Relaxed point defects in SrErAgSi3 (Fmmm)

Each is one defect in a periodic cell, named by the atoms that it adds and removes. Nearby atoms may have rearranged, and its site needn't be the most stable one. Unless it was free, the lattice is the bulk crystal's, which may come from another functional.

One Ag vacancy (Ag9Er10Si30Sr10), relaxed in r2SCAN:
59
Lattice="-8.2984 -4.2353 -7.2749 -8.2984 -4.2353 7.2749 20.7459 21.1767 0" pbc="T T T"
Si -8.298 -4.235 -5.06
Si -4.166 -0.032 -4.962
Si -0.011 4.253 -4.96
Si 4.16 8.453 -4.96
Si 8.316 12.738 -4.962
Sr -6.304 -2.206 -3.601
Sr -2.088 2.118 -3.642
Sr 2.075 6.353 -3.633
Sr 6.237 10.588 -3.642
Sr 10.453 14.912 -3.601
Ag -4.178 -0.04 -2.414
Ag -0.013 4.266 -2.393
Ag 4.162 8.44 -2.393
Ag 8.328 12.746 -2.414
Si -2.074 -0.003 -1.182
Si 6.224 12.709 -1.182
Si -10.296 -4.234 -1.143
Si -6.252 -0.001 -1.142
Si -2.104 4.228 -1.142
Si 2.101 4.245 -1.142
Si 2.049 8.461 -1.142
Si 6.253 8.478 -1.142
Si 10.401 12.707 -1.142
Si 14.445 16.94 -1.143
Er -12.413 -6.257 -0.009
Er -8.299 -2.072 0.003
Er -0.007 2.027 -0.027
Er -4.15 2.213 -0.008
Er 4.178 6.248 0.009
Er -0.029 6.458 0.009
Er 8.299 10.493 -0.008
Er 4.156 10.679 -0.027
Er 12.448 14.778 0.003
Er 16.562 18.963 -0.009
Si -2.064 0.016 1.105
Si 6.213 12.69 1.105
Si -10.406 -4.244 1.156
Si -6.259 -0.016 1.153
Si -2.1 4.239 1.154
Si 2.093 4.219 1.152
Si 2.056 8.487 1.152
Si 6.249 8.467 1.154
Si 10.408 12.722 1.153
Si 14.555 16.95 1.156
Ag -8.298 -4.235 2.415
Ag -4.145 0.007 2.402
Ag 0 4.215 2.399
Ag 4.149 8.491 2.399
Ag 8.294 12.699 2.402
Sr -6.219 -2.098 3.642
Sr 2.075 6.353 3.64
Sr 10.369 14.804 3.642
Sr -2.004 2.043 3.675
Sr 6.153 10.663 3.675
Si -8.298 -4.235 4.969
Si -4.112 0.003 5.015
Si 0.001 4.214 4.974
Si 4.149 8.492 4.974
Si 8.261 12.703 5.015
